Relaxed crystal structures

Fe2Zn5 (P4/mbm), relaxed in r2SCAN:
{"group": "P4/mbm", "cell": {"a": 8.699, "c": 2.565}, "sites": [["Fe", "4g", 0.1848, 0.6848, 0], ["Zn", "2c", 0, 0.5, 0.5], ["Zn", "8j", 0.0581, 0.2085, 0.5]]}

Fe2Zn5 (P3m1), relaxed in r2SCAN:
{"group": "P3m1", "cell": {"a": 12.536, "c": 7.696}, "sites": [["Fe", "3d", 0.9317, 0.0683, 0.9333], ["Fe", "1a", 0, 0, 0.6811], ["Fe", "3d", 0.108, 0.892, 0.1067], ["Zn", "3d", 0.883, 0.117, 0.2348], ["Zn", "3d", 0.1186, 0.8814, 0.7618], ["Zn", "3d", 0.074, 0.926, 0.4247], ["Zn", "3d", 0.882, 0.118, 0.6241], ["Zn", "6e", 0.3224, 0.2863, 0.9682], ["Zn", "1b", "1/3", "2/3", 0.5419], ["Fe", "3d", 0.2642, 0.7358, 0.2686], ["Fe", "1b", "1/3", "2/3", 1.0135], ["Fe", "3d", 0.4449, 0.5551, 0.4413], ["Zn", "3d", 0.2144, 0.7856, 0.5739], ["Zn", "3d", 0.4522, 0.5478, 0.0992], ["Zn", "3d", 0.4186, 0.5814, 0.7768], ["Zn", "3d", 0.2149, 0.7851, 0.9606], ["Zn", "6e", 0.6591, 0.9535, 0.3036], ["Fe", "1c", "2/3", "1/3", 0.8685], ["Fe", "3d", 0.596, 0.404, 0.5954], ["Fe", "1c", "2/3", "1/3", 0.3441], ["Fe", "3d", 0.7747, 0.2253, 0.7723], ["Zn", "3d", 0.5473, 0.4527, 0.9036], ["Zn", "3d", 0.7859, 0.2141, 0.4269], ["Zn", "3d", 0.7498, 0.2502, 0.1065], ["Zn", "3d", 0.5481, 0.4519, 0.2902], ["Zn", "6e", 0.9901, 0.6233, 0.6358]]}

Fe2Zn5 (P4/mbm), relaxed in revTPSS:
{"group": "P4/mbm", "cell": {"a": 8.536, "c": 2.526}, "sites": [["Fe", "4g", 0.1824, 0.6824, 0], ["Zn", "2c", 0, 0.5, 0.5], ["Zn", "8j", 0.06, 0.2087, 0.5]]}

Fe2Zn5 (R-3m), relaxed in r2SCAN:
{"group": "R-3m", "cell": {"a": 2.588, "c": 49.624}, "sites": [["Zn", "3a", 0, 0, 0], ["Fe", "6c", 0, 0, 0.1451], ["Zn", "6c", 0, 0, 0.2809], ["Zn", "6c", 0, 0, 0.4345]]}
